Relaxed surfaces of RbBa4Nb13O22 (I4mm)

Miller indices refer to the conventional cell with roughly a = 4.2 Å, c = 62.9 Å. A slab's termination, or an adsorbate's site, needn't be the most stable one. Unless it was free, the lattice is the bulk crystal's, which may come from another functional.

A (100) slab (20 Ba, 65 Nb, 110 O and 5 Rb atoms), relaxed in r2SCAN:
200
Lattice="4.1754 0 0 0 62.921 0 0 0 24.2509" pbc="T T F"
O 2.088 56.87 7.534
O 2.088 6.195 7.735
O 2.088 10.334 7.748
O 2.088 52.695 7.808
O 2.088 61.024 7.754
O 0 16.242 7.893
O 2.088 21.109 7.948
O 0 23.181 7.916
O 2.088 25.298 7.93
O 0 27.413 7.915
O 0 39.606 7.903
Rb 0 47.828 7.906
O 0 0.206 8.019
O 0 4.101 8.025
Nb 0 6.268 7.986
Nb 2.088 8.265 7.995
Nb 0 10.309 8.007
O 0 12.387 8.014
Nb 2.088 23.164 8.022
Nb 2.088 27.403 8.027
O 2.088 29.497 7.974
O 2.088 37.482 7.975
Nb 2.088 39.632 8.023
O 2.088 41.707 7.996
Nb 2.088 54.776 8.002
Nb 0 56.873 7.959
Nb 2.088 58.966 7.976
Nb 0 60.967 7.984
O 2.088 2.154 8.14
O 2.088 14.309 8.12
Ba 0 31.335 8.085
O 2.088 33.487 8.058
Ba 0 35.69 8.067
O 2.088 45.624 8.139
Nb 0 52.643 8.08
Nb 0 2.158 8.17
Nb 0 14.417 8.188
Ba 0 19.149 8.152
Ba 0 43.714 8.175
O 0 50.705 8.287
O 2.088 19.1 9.893
Nb 0 59.009 9.947
Ba 2.088 0.083 9.988
Ba 2.088 4.243 9.985
O 0 6.147 9.997
Nb 0 8.261 9.957
O 2.088 8.26 10.012
O 0 10.372 9.997
Ba 2.088 12.355 10.026
Nb 2.088 21.2 9.986
Nb 0 23.177 9.966
Nb 2.088 25.29 9.953
Nb 0 27.398 9.971
Nb 2.088 29.34 10.016
O 2.088 31.523 10.036
O 0 33.502 10.025
Nb 2.088 33.505 9.989
O 2.088 35.481 10.023
Nb 2.088 37.657 9.998
Nb 0 39.62 9.971
Nb 2.088 41.62 10.013
Nb 2.088 45.878 10.021
O 2.088 47.763 10.001
O 0 52.68 10.039
Nb 0 54.769 9.972
O 2.088 54.841 10.022
O 0 56.896 9.992
O 2.088 58.902 10.01
O 0 61.103 9.996
O 0 2.157 10.085
O 0 14.333 10.079
Rb 2.088 16.408 10.056
O 0 21.069 10.063
O 0 25.288 10.075
O 0 29.505 10.064
O 0 37.497 10.058
O 0 41.721 10.066
O 2.088 43.724 10.064
O 0 45.718 10.075
Ba 2.088 50.561 10.05
O 0 0.185 12.125
Nb 0 2.162 12.125
O 2.088 2.157 12.125
O 0 4.134 12.125
O 2.088 6.166 12.125
Nb 0 6.285 12.125
Nb 2.088 8.267 12.125
Nb 0 10.266 12.125
O 2.088 10.359 12.125
O 0 12.384 12.125
O 2.088 14.314 12.125
Nb 0 14.454 12.125
O 0 16.327 12.125
Ba 0 19.191 12.125
O 2.088 21.049 12.125
O 0 23.225 12.125
Nb 2.088 23.166 12.125
O 2.088 25.278 12.125
O 0 27.338 12.125
Nb 2.088 27.382 12.125
O 2.088 29.48 12.125
Ba 0 31.442 12.125
O 2.088 33.506 12.125
Ba 0 35.581 12.125
O 2.088 37.509 12.125
O 0 39.603 12.125
Nb 2.088 39.617 12.125
O 2.088 41.698 12.125
Ba 0 43.77 12.125
O 2.088 45.706 12.125
Rb 0 47.828 12.125
O 0 50.676 12.125
O 2.088 52.642 12.125
Nb 0 52.709 12.125
Nb 2.088 54.751 12.125
Nb 0 56.877 12.125
O 2.088 56.873 12.125
Nb 2.088 58.991 12.125
Nb 0 60.958 12.125
O 2.088 61.081 12.125
O 0 2.157 14.166
O 2.088 8.26 14.239
Ba 2.088 12.355 14.225
O 0 14.333 14.172
Rb 2.088 16.408 14.195
O 0 21.069 14.188
O 0 25.288 14.176
Nb 2.088 29.34 14.235
O 0 29.505 14.187
O 2.088 31.523 14.215
O 0 33.502 14.226
O 2.088 35.481 14.228
O 0 37.497 14.193
Nb 2.088 41.62 14.238
O 0 41.721 14.185
O 2.088 43.724 14.187
O 0 45.718 14.175
Nb 2.088 45.878 14.23
O 2.088 47.763 14.249
Ba 2.088 50.561 14.2
O 0 52.68 14.212
O 2.088 54.841 14.229
O 2.088 58.902 14.241
Ba 2.088 0.083 14.263
Ba 2.088 4.243 14.265
O 0 6.147 14.254
Nb 0 8.261 14.294
O 0 10.372 14.254
Nb 2.088 21.2 14.265
Nb 0 23.177 14.285
Nb 2.088 25.29 14.298
Nb 0 27.398 14.28
Nb 2.088 33.505 14.262
Nb 2.088 37.657 14.253
Nb 0 39.62 14.28
Nb 0 54.769 14.278
O 0 56.896 14.258
Nb 0 59.009 14.304
O 0 61.103 14.254
O 2.088 19.1 14.358
O 0 50.705 15.964
Nb 0 2.158 16.081
O 2.088 2.154 16.111
O 2.088 14.309 16.131
Nb 0 14.417 16.063
Ba 0 19.149 16.099
Ba 0 43.714 16.076
O 2.088 45.624 16.112
O 0 0.206 16.232
O 0 4.101 16.225
Nb 0 10.309 16.244
O 0 12.387 16.237
Nb 2.088 23.164 16.229
Nb 2.088 27.403 16.224
Ba 0 31.335 16.166
O 2.088 33.487 16.193
Ba 0 35.69 16.184
Nb 2.088 39.632 16.228
Nb 0 52.643 16.171
Nb 2.088 54.776 16.249
Nb 0 6.268 16.265
Nb 2.088 8.265 16.256
O 2.088 21.109 16.303
O 0 23.181 16.334
O 2.088 25.298 16.321
O 0 27.413 16.336
O 2.088 29.497 16.277
O 2.088 37.482 16.276
O 0 39.606 16.348
O 2.088 41.707 16.255
Rb 0 47.828 16.345
Nb 0 56.873 16.292
Nb 2.088 58.966 16.275
Nb 0 60.967 16.267
O 0 16.242 16.358
O 2.088 52.695 16.443
O 2.088 6.195 16.516
O 2.088 10.334 16.503
O 2.088 61.024 16.497
O 2.088 56.87 16.717

A (101) slab (12 Ba, 39 Nb, 66 O and 3 Rb atoms), relaxed in r2SCAN with the first 43 atoms held:
120
Lattice="4.1754 0 0 -2.0877 31.5297 0 0 0 28.262" pbc="T T F"
Ba 2.088 11.953 11.853
O 0 13.858 11.98
Rb 2.088 15.919 12.116
O 2.088 18.663 12.298
O 0 20.624 12.428
Nb 2.088 20.691 12.433
Nb 0 22.717 12.567
O 0 24.857 12.709
Nb 2.088 24.857 12.709
Nb 0 26.987 12.851
Nb 2.088 28.956 12.981
O 0 29.076 12.989
O 2.088 31.115 13.125
O 2.088 1.549 13.255
Nb 0 1.558 13.256
O 0 3.514 13.385
O 2.088 5.551 13.521
Nb 0 5.677 13.529
Nb 2.088 7.673 13.661
Nb 0 9.695 13.796
O 2.088 9.771 13.801
O 0 11.791 13.935
O 2.088 13.72 14.063
Nb 0 13.857 14.072
O 0 15.722 14.195
Ba 0 18.489 14.379
O 2.088 20.486 14.512
Nb 2.088 22.579 14.65
O 0 22.66 14.656
O 2.088 24.719 14.793
O 0 26.775 14.929
Nb 2.088 26.849 14.934
O 2.088 28.938 15.072
Ba 0 30.909 15.203
O 0 1.411 15.338
Ba 2.088 3.481 15.476
O 0 5.413 15.604
Nb 0 7.535 15.744
O 2.088 7.518 15.743
O 0 9.633 15.884
Ba 2.088 11.676 16.019
O 0 13.582 16.146
Rb 2.088 15.643 16.283
Rb 2.088 16.267 7.81
O 0 20.973 8.11
O 0 25.168 8.106
Nb 2.088 20.948 8.357
Nb 0 23.045 8.429
O 2.088 18.964 8.45
Nb 2.088 25.149 8.532
O 0 29.306 8.604
Nb 0 27.235 8.687
Nb 2.088 29.233 8.828
O 2.088 31.402 9.031
O 2.088 5.873 9.14
Nb 0 1.811 9.313
O 2.088 1.81 9.277
O 0 3.76 9.295
Nb 0 5.935 9.383
O 2.088 10.005 9.362
Nb 2.088 7.929 9.517
O 0 15.779 9.47
Nb 0 9.934 9.638
O 0 12.072 9.713
O 2.088 13.969 10.003
Nb 0 13.972 10.067
Ba 0 18.763 10.131
O 2.088 20.818 10.325
Nb 2.088 22.899 10.382
O 0 22.967 10.454
O 2.088 25.026 10.559
Nb 2.088 27.146 10.638
O 0 27.049 10.715
O 2.088 29.228 10.849
Ba 0 31.137 10.967
O 0 1.684 11.219
Ba 2.088 3.794 11.243
O 0 5.701 11.385
Nb 0 7.818 11.464
O 2.088 7.802 11.529
O 0 9.93 11.639
O 2.088 18.387 16.589
O 0 20.369 16.561
Nb 2.088 20.472 16.658
Nb 0 22.46 16.825
O 0 24.59 16.839
Nb 2.088 24.58 16.991
Nb 0 26.691 17.11
O 0 28.8 17.136
Nb 2.088 28.64 17.179
O 2.088 30.819 17.299
O 2.088 1.267 17.433
Nb 0 1.271 17.484
O 0 3.241 17.564
O 2.088 5.259 17.664
Nb 0 5.418 17.737
Nb 2.088 7.379 17.902
O 2.088 9.482 17.944
Nb 0 9.433 18.022
O 0 11.447 18.056
O 2.088 13.473 18.152
Nb 0 13.739 18.292
O 0 15.586 18.287
Ba 0 18.283 18.344
O 2.088 20.261 18.675
Nb 2.088 22.311 18.744
O 0 22.329 18.86
O 2.088 24.451 18.994
Nb 2.088 26.559 19.031
O 0 26.571 19.152
O 2.088 28.658 19.219
Ba 0 30.488 19.228
O 0 1.12 19.389
Ba 2.088 3.355 19.546
O 0 5.085 19.743
Nb 0 7.241 19.827
O 2.088 7.206 19.948
O 0 9.309 19.998
Ba 2.088 11.52 19.983
O 0 13.204 20.06

A (101) slab (12 Ba, 39 Nb, 66 O and 3 Rb atoms), relaxed in r2SCAN with the first 44 atoms held:
120
Lattice="4.1754 0 0 -2.0877 31.5297 0 0 0 28.2614" pbc="T T F"
Ba 0 31.186 11.844
O 0 1.687 11.979
Ba 2.088 3.758 12.116
O 0 5.69 12.244
Nb 0 7.811 12.385
O 2.088 7.795 12.384
O 0 9.909 12.524
Ba 2.088 11.953 12.66
O 0 13.858 12.787
Rb 2.088 15.919 12.923
O 2.088 18.663 13.105
O 0 20.624 13.236
Nb 2.088 20.691 13.24
Nb 0 22.717 13.374
O 0 24.857 13.516
Nb 2.088 24.857 13.516
Nb 0 26.987 13.658
Nb 2.088 28.956 13.788
O 0 29.076 13.796
O 2.088 31.115 13.932
O 2.088 1.549 14.062
Nb 0 1.558 14.063
O 0 3.514 14.192
O 2.088 5.551 14.328
Nb 0 5.677 14.336
Nb 2.088 7.673 14.468
Nb 0 9.695 14.603
O 2.088 9.771 14.608
O 0 11.791 14.742
O 2.088 13.72 14.87
Nb 0 13.857 14.879
O 0 15.722 15.003
Ba 0 18.489 15.186
O 2.088 20.486 15.319
Nb 2.088 22.579 15.458
O 0 22.66 15.463
O 2.088 24.719 15.6
O 0 26.775 15.736
Nb 2.088 26.849 15.741
O 2.088 28.938 15.88
Ba 0 30.909 16.01
O 0 1.411 16.145
Ba 2.088 3.481 16.283
O 0 5.413 16.411
Ba 2.088 4.33 8.031
O 0 5.982 8.071
O 2.088 8.077 8.174
Nb 0 8.118 8.299
O 0 10.177 8.391
Ba 2.088 12.138 8.682
Rb 2.088 16.203 8.661
O 0 14.028 8.776
O 0 21.021 8.836
O 0 25.179 8.907
Nb 2.088 20.937 9.161
Nb 0 23.063 9.238
O 2.088 18.994 9.256
Nb 2.088 25.144 9.338
O 0 29.297 9.391
Nb 0 27.234 9.499
Nb 2.088 29.206 9.634
O 0 3.737 9.769
O 2.088 31.385 9.8
Nb 0 1.74 10.035
O 2.088 1.861 9.951
Nb 0 5.986 10.109
O 2.088 5.815 10.171
Nb 2.088 7.95 10.236
Nb 0 9.944 10.403
O 2.088 10.039 10.466
O 0 12.03 10.597
O 2.088 13.989 10.713
Nb 0 14.149 10.675
O 0 16.03 10.782
Ba 0 18.718 11.013
O 2.088 20.821 11.13
Nb 2.088 22.9 11.182
O 0 22.971 11.263
O 2.088 25.031 11.37
O 0 27.044 11.525
Nb 2.088 27.149 11.453
O 2.088 29.243 11.657
Nb 0 7.527 16.648
O 2.088 7.531 16.595
O 0 9.635 16.75
Ba 2.088 11.634 16.837
O 0 13.599 16.916
Rb 2.088 15.666 17.089
O 2.088 18.369 17.432
O 0 20.359 17.375
Nb 2.088 20.474 17.476
Nb 0 22.456 17.634
O 0 24.583 17.643
Nb 2.088 24.571 17.8
Nb 0 26.696 17.916
O 0 28.793 17.932
Nb 2.088 28.678 17.995
O 2.088 30.805 18.01
O 2.088 1.231 18.146
O 0 3.278 18.239
Nb 0 1.343 18.336
Nb 0 5.381 18.428
Nb 2.088 7.386 18.604
O 2.088 5.297 18.658
Nb 0 9.449 18.729
O 0 11.51 18.848
Nb 0 13.563 18.816
O 2.088 13.445 18.872
O 2.088 9.438 18.999
O 0 15.369 19.214
Ba 0 18.303 19.162
O 2.088 20.253 19.488
Nb 2.088 22.327 19.557
O 0 22.324 19.669
O 2.088 24.443 19.797
Nb 2.088 26.588 19.833
O 0 26.562 19.947
O 2.088 28.643 20.008
Ba 0 30.676 20.029
O 0 0.901 20.107

A (102) slab (20 Ba, 65 Nb, 110 O and 5 Rb atoms), relaxed in r2SCAN with the first 77 atoms held:
200
Lattice="4.1754 0 0 0 63.4727 0 0 0 26.0849" pbc="T T F"
Nb 0 26.949 11.122
O 2.088 58.611 11.112
Nb 0 58.685 11.122
O 0 11.715 11.206
Ba 0 43.474 11.209
Nb 2.088 28.905 11.381
O 0 29.024 11.397
O 0 60.76 11.397
O 2.088 13.631 11.46
Nb 0 13.766 11.478
O 2.088 45.367 11.46
O 0 15.62 11.724
O 2.088 31.049 11.666
Rb 0 47.414 11.732
Ba 2.088 62.719 11.657
O 0 1.264 11.925
O 0 33.001 11.925
Nb 2.088 33.009 11.926
Ba 0 18.369 12.089
O 0 50.14 12.094
Ba 2.088 3.321 12.198
O 2.088 34.953 12.184
O 2.088 20.352 12.352
O 2.088 52.089 12.352
Nb 0 52.155 12.361
O 0 5.241 12.453
O 0 36.977 12.453
Nb 2.088 37.102 12.469
Nb 2.088 22.432 12.628
O 0 22.513 12.639
Nb 2.088 54.168 12.628
Nb 0 7.348 12.732
O 2.088 7.332 12.73
Nb 0 39.084 12.732
O 2.088 24.558 12.911
Nb 0 56.294 12.91
O 2.088 56.294 12.911
O 0 9.433 13.009
Nb 2.088 41.094 12.999
O 0 41.169 13.009
O 0 26.6 13.182
Nb 2.088 26.674 13.191
Nb 2.088 58.411 13.191
Ba 2.088 11.463 13.279
O 2.088 43.176 13.276
O 0 13.356 13.53
O 2.088 28.749 13.467
O 0 45.092 13.53
Nb 2.088 45.228 13.548
Nb 0 60.366 13.451
O 2.088 60.486 13.467
Ba 0 30.708 13.727
O 0 62.511 13.736
Rb 2.088 15.403 13.802
O 2.088 47.081 13.794
Nb 0 0.998 13.996
O 2.088 0.99 13.995
O 2.088 32.726 13.995
O 2.088 18.129 14.163
Ba 2.088 49.831 14.159
O 0 2.942 14.254
Ba 0 34.783 14.268
O 0 20.078 14.422
Nb 2.088 20.144 14.431
O 0 51.814 14.422
O 2.088 4.966 14.522
Nb 0 5.091 14.539
O 2.088 36.702 14.522
Nb 0 22.157 14.698
Nb 0 53.893 14.698
O 2.088 53.974 14.709
Nb 2.088 7.073 14.802
O 0 38.794 14.8
Nb 2.088 38.81 14.802
O 0 24.283 14.98
Nb 2.088 24.283 14.98
O 0 56.02 14.98
O 2.088 52.871 7.969
Ba 0 19.387 8.076
O 0 37.722 8.097
Ba 2.088 4.166 8.165
O 2.088 21.015 8.227
O 2.088 35.754 8.238
O 0 5.814 8.317
O 0 50.84 8.267
Nb 0 52.728 8.323
Nb 2.088 37.608 8.391
O 2.088 56.966 8.364
O 2.088 7.899 8.548
O 0 23.029 8.464
Nb 2.088 23.057 8.59
Nb 2.088 54.845 8.567
Nb 0 7.936 8.681
Nb 0 39.718 8.658
O 0 41.785 8.684
O 2.088 25.142 8.775
Nb 0 56.877 8.788
O 0 9.978 8.911
Nb 2.088 41.705 8.926
O 0 27.223 9.067
O 2.088 43.72 9.129
Nb 2.088 58.951 9.117
Nb 2.088 27.231 9.173
O 2.088 61.011 9.186
Ba 2.088 11.934 9.312
O 2.088 29.284 9.367
Nb 0 60.885 9.383
O 0 45.582 9.528
O 2.088 47.52 9.496
O 0 13.799 9.562
Rb 2.088 15.83 9.557
Nb 2.088 45.688 9.594
O 0 63.041 9.648
Ba 0 31.125 9.705
Ba 2.088 50.141 9.728
O 0 3.454 9.849
O 2.088 18.711 9.832
O 2.088 1.566 9.913
Ba 0 35.158 9.871
Nb 0 1.443 9.99
O 2.088 33.14 10.014
Nb 0 5.68 10.348
O 0 20.665 10.318
Nb 2.088 20.789 10.285
O 0 52.462 10.275
O 2.088 5.511 10.4
O 2.088 37.333 10.357
Nb 0 22.767 10.5
Nb 0 54.52 10.495
Nb 2.088 7.639 10.598
O 0 39.396 10.645
Nb 2.088 39.417 10.614
O 2.088 54.585 10.568
Nb 2.088 24.847 10.779
O 0 56.619 10.813
Nb 0 9.62 10.903
O 0 24.835 10.902
O 2.088 41.517 10.909
O 2.088 9.709 10.971
O 2.088 9.167 15.033
Nb 0 9.053 15.07
O 2.088 40.893 15.129
O 0 11.15 15.316
Nb 0 26.374 15.33
Ba 0 42.892 15.257
O 2.088 58.017 15.264
Nb 0 58.114 15.324
O 0 28.465 15.508
O 2.088 44.768 15.527
O 2.088 13.102 15.584
Nb 0 13.238 15.648
Nb 2.088 28.343 15.551
O 0 60.21 15.603
O 2.088 30.468 15.725
Ba 2.088 62.051 15.762
O 0 15.114 15.957
O 0 32.416 15.976
O 0 0.821 16.051
Ba 0 18.029 16.068
O 0 49.754 16.057
Nb 2.088 32.513 16.182
O 2.088 34.455 16.217
Ba 2.088 2.975 16.388
O 2.088 19.821 16.445
Nb 0 51.617 16.403
O 0 4.704 16.538
Nb 2.088 36.541 16.517
Nb 2.088 21.918 16.636
O 0 21.884 16.741
O 0 36.425 16.741
O 2.088 51.634 16.698
Nb 2.088 53.701 16.697
Nb 0 6.82 16.756
Nb 0 38.502 16.783
O 2.088 6.784 16.867
O 2.088 23.985 17.006
Nb 0 55.723 17.006
O 0 8.876 17.085
Nb 2.088 40.506 17.078
Ba 2.088 10.802 17.195
Nb 2.088 26.11 17.234
O 0 26.082 17.346
Nb 2.088 57.789 17.277
O 0 40.485 17.356
O 0 44.421 17.358
Nb 2.088 44.462 17.427
O 0 12.736 17.49
O 2.088 42.49 17.48
O 2.088 55.679 17.451
O 2.088 28.145 17.562
Rb 0 47.398 17.603
Nb 0 59.71 17.583
Ba 0 30.194 17.715
O 2.088 59.774 17.789
Nb 0 0.149 17.872
O 2.088 0.408 17.894
O 2.088 31.951 17.917
Rb 2.088 14.616 18.048
O 0 61.776 18.028
O 2.088 45.887 18.502

A (102) slab (20 Ba, 65 Nb, 110 O and 5 Rb atoms), relaxed in r2SCAN with the first 83 atoms held:
200
Lattice="4.1754 0 0 0 63.4727 0 0 0 27.9525" pbc="T T F"
O 0 1.264 11.925
O 0 33.001 11.925
Nb 2.088 33.009 11.926
Ba 0 18.369 12.089
O 0 50.14 12.094
Ba 2.088 3.321 12.198
O 2.088 34.953 12.184
O 2.088 20.352 12.352
O 2.088 52.089 12.352
Nb 0 52.155 12.361
O 0 5.241 12.453
O 0 36.977 12.453
Nb 2.088 37.102 12.469
Nb 2.088 22.432 12.628
O 0 22.513 12.639
Nb 2.088 54.168 12.628
Nb 0 7.348 12.732
O 2.088 7.332 12.73
Nb 0 39.084 12.732
O 2.088 24.558 12.911
Nb 0 56.294 12.91
O 2.088 56.294 12.911
O 0 9.433 13.009
Nb 2.088 41.094 12.999
O 0 41.169 13.009
O 0 26.6 13.182
Nb 2.088 26.674 13.191
Nb 2.088 58.411 13.191
Ba 2.088 11.463 13.279
O 2.088 43.176 13.276
O 0 13.356 13.53
O 2.088 28.749 13.467
O 0 45.092 13.53
Nb 2.088 45.228 13.548
Nb 0 60.366 13.451
O 2.088 60.486 13.467
Ba 0 30.708 13.727
O 0 62.511 13.736
Rb 2.088 15.403 13.802
O 2.088 47.081 13.794
Nb 0 0.998 13.996
O 2.088 0.99 13.995
O 2.088 32.726 13.995
O 2.088 18.129 14.163
Ba 2.088 49.831 14.159
O 0 2.942 14.254
Ba 0 34.783 14.268
O 0 20.078 14.422
Nb 2.088 20.144 14.431
O 0 51.814 14.422
O 2.088 4.966 14.522
Nb 0 5.091 14.539
O 2.088 36.702 14.522
Nb 0 22.157 14.698
Nb 0 53.893 14.698
O 2.088 53.974 14.709
Nb 2.088 7.073 14.802
O 0 38.794 14.8
Nb 2.088 38.81 14.802
O 0 24.283 14.98
Nb 2.088 24.283 14.98
O 0 56.02 14.98
Nb 0 9.083 15.069
O 2.088 9.158 15.079
O 2.088 40.894 15.079
O 0 11.165 15.345
Nb 0 26.4 15.261
Ba 0 42.924 15.348
Nb 0 58.136 15.261
O 2.088 58.062 15.251
Nb 2.088 28.355 15.521
O 0 28.475 15.536
O 0 60.211 15.536
O 2.088 13.081 15.599
Nb 0 13.217 15.617
O 2.088 44.818 15.599
O 2.088 30.5 15.805
Ba 2.088 62.17 15.796
O 0 15.07 15.863
Rb 0 46.865 15.871
O 0 0.715 16.064
O 0 32.451 16.064
Nb 2.088 32.46 16.065
Ba 0 19.401 8.062
O 2.088 52.799 8.095
O 2.088 21.014 8.227
O 0 50.815 8.324
Nb 0 52.751 8.309
O 2.088 56.959 8.356
O 0 23.03 8.464
Nb 2.088 23.056 8.59
Nb 2.088 54.836 8.558
O 2.088 25.148 8.759
Nb 0 56.89 8.779
O 0 27.246 9.018
Nb 2.088 27.239 9.135
Nb 2.088 58.969 9.077
O 2.088 61.036 9.136
Nb 0 60.942 9.345
Ba 2.088 12.101 9.419
O 2.088 29.31 9.354
Rb 2.088 15.891 9.528
O 0 13.738 9.581
O 0 63.085 9.642
Ba 0 31.162 9.724
O 2.088 18.704 9.853
Ba 2.088 50.578 9.895
Nb 0 1.532 10.045
O 2.088 1.533 10.008
O 2.088 33.237 9.984
O 0 3.48 10.191
O 2.088 5.549 10.244
O 0 20.668 10.319
Nb 2.088 20.792 10.288
Ba 0 35.426 10.262
O 0 52.481 10.282
O 2.088 37.221 10.448
Nb 0 5.607 10.471
Nb 0 22.773 10.502
Nb 0 54.541 10.502
O 2.088 9.656 10.614
O 2.088 54.581 10.562
Nb 2.088 7.555 10.731
O 0 39.341 10.665
Nb 2.088 24.864 10.768
Nb 2.088 39.361 10.788
O 0 56.642 10.801
O 0 24.851 10.891
Nb 0 9.471 10.99
Nb 0 26.964 11.048
O 2.088 41.428 10.99
Nb 0 58.736 11.032
O 2.088 58.619 11.08
O 0 11.613 11.195
Nb 2.088 28.888 11.352
O 0 29.038 11.432
Ba 0 43.345 11.374
O 0 60.808 11.36
O 2.088 13.628 11.51
Nb 0 13.797 11.524
O 2.088 45.283 11.638
Ba 2.088 62.699 11.58
O 0 15.657 11.694
O 2.088 31.037 11.688
Rb 0 47.311 11.724
O 0 49.738 15.915
Ba 0 18.031 16.027
O 2.088 34.398 16.262
Ba 2.088 2.762 16.413
Nb 0 51.578 16.387
O 2.088 19.801 16.451
O 0 36.333 16.534
O 0 4.648 16.626
Nb 2.088 21.91 16.634
Nb 2.088 36.51 16.597
O 0 21.881 16.745
O 2.088 51.632 16.678
Nb 2.088 53.71 16.699
Nb 0 6.743 16.947
O 2.088 6.75 16.889
Nb 0 38.432 16.941
O 2.088 24.001 17
Nb 0 55.748 16.992
O 0 40.528 17.127
O 0 8.838 17.205
Nb 2.088 26.117 17.199
O 0 26.112 17.31
Nb 2.088 40.658 17.336
Nb 2.088 57.846 17.26
Ba 2.088 10.82 17.391
O 2.088 42.564 17.37
O 2.088 55.718 17.425
O 0 44.464 17.508
Nb 2.088 44.656 17.505
Nb 0 59.83 17.507
O 0 12.784 17.619
O 2.088 28.188 17.56
Ba 0 30.043 17.72
O 2.088 59.86 17.728
O 0 61.957 17.794
Nb 0 0.443 17.947
O 2.088 0.434 17.98
O 2.088 32.201 18.006
O 2.088 46.288 18.119
O 0 2.35 18.341
Rb 2.088 14.937 18.325
Ba 0 34.246 18.296
Nb 0 4.491 18.637
O 2.088 35.955 18.612
Nb 2.088 37.974 18.834
O 2.088 4.368 18.865
Nb 2.088 6.449 18.882
O 0 38.008 18.947
O 2.088 40.007 19.05
Nb 0 8.468 19.162
O 0 10.466 19.418
O 2.088 8.436 19.466
O 2.088 12.388 19.516
Nb 0 12.512 19.508
O 0 14.181 20.139
